Relaxed structures from a DFT study of a free-standing 1 nm thick (111) film of Co (Fm-3m); 5 atomic layers

They can include metastable forms, forms that only their symmetry keeps from distorting, and reference structures, such as a clean host or a free molecule. Many lattices were held, and may come from another functional.

A film (5 Co atoms, net moment 8.2 μB), relaxed in PBEsol:
5
Lattice="2.4482 0 0 1.2241 2.1202 0 0 0 23" pbc="T T F"
Co 1.224 0.707 7.539
Co 0 0 9.481
Co 2.448 1.413 11.5
Co 1.224 0.707 13.519
Co 0 0 15.461
